Relaxed surfaces of Hf2Ta2C3 (R-3m)

Miller indices refer to the conventional cell with roughly a = 3.2 Å, c = 30.5 Å. A slab's termination, or an adsorbate's site, needn't be the most stable one. Unless it was free, the lattice is the bulk crystal's, which may come from another functional.

A (0001) slab with O added as an adsorbate (C12Hf8OTa8), relaxed in r2SCAN with the first 16 atoms held:
29
Lattice="6.4108 0 0 -3.2054 5.5519 0 0 0 22.8539" pbc="T T F"
Ta 0 0 6.339
Ta 3.205 0 6.339
Ta -1.603 2.776 6.339
Ta 1.603 2.776 6.339
C 0 1.851 7.375
C 3.205 1.851 7.375
C -1.603 4.627 7.375
C 1.603 4.627 7.375
Hf 1.603 0.925 8.881
Hf 4.808 0.925 8.881
Hf 0 3.701 8.881
Hf 3.205 3.701 8.881
C 0 0 10.177
C 3.205 0 10.177
C -1.603 2.776 10.177
C 1.603 2.776 10.177
Hf -0.012 1.844 11.486
Hf 3.219 1.843 11.486
Hf -1.602 4.627 11.488
Hf 1.603 4.642 11.486
C 4.811 0.927 12.926
C 1.603 0.928 12.954
C 0.003 3.7 12.954
C 3.205 3.701 12.953
Ta 1.605 2.777 13.994
Ta -1.603 2.797 14.085
Ta -3.187 5.541 14.085
Ta -0.021 5.54 14.086
O -1.595 4.631 15.155

A (0001) slab with O added as an adsorbate (C12Hf8OTa8), relaxed in r2SCAN with the first 16 atoms held:
29
Lattice="6.4108 0 0 -3.2054 5.5519 0 0 0 22.8539" pbc="T T F"
Ta 0 0 6.339
Ta 3.205 0 6.339
Ta -1.603 2.776 6.339
Ta 1.603 2.776 6.339
C 0 1.851 7.375
C 3.205 1.851 7.375
C -1.603 4.627 7.375
C 1.603 4.627 7.375
Hf 1.603 0.925 8.881
Hf 4.808 0.925 8.881
Hf 0 3.701 8.881
Hf 3.205 3.701 8.881
C 0 0 10.177
C 3.205 0 10.177
C -1.603 2.776 10.177
C 1.603 2.776 10.177
Hf 0 1.853 11.478
Hf 3.205 1.851 11.527
Hf -1.6 4.625 11.478
Hf 1.6 4.625 11.478
C 0 3.701 12.783
C 1.6 0.924 13.024
C 4.811 0.924 13.024
C 3.205 3.705 13.024
Ta 0 0 13.998
Ta -1.511 2.829 14.07
Ta 1.511 2.829 14.07
Ta 0 5.446 14.07
O 0 3.701 15.258
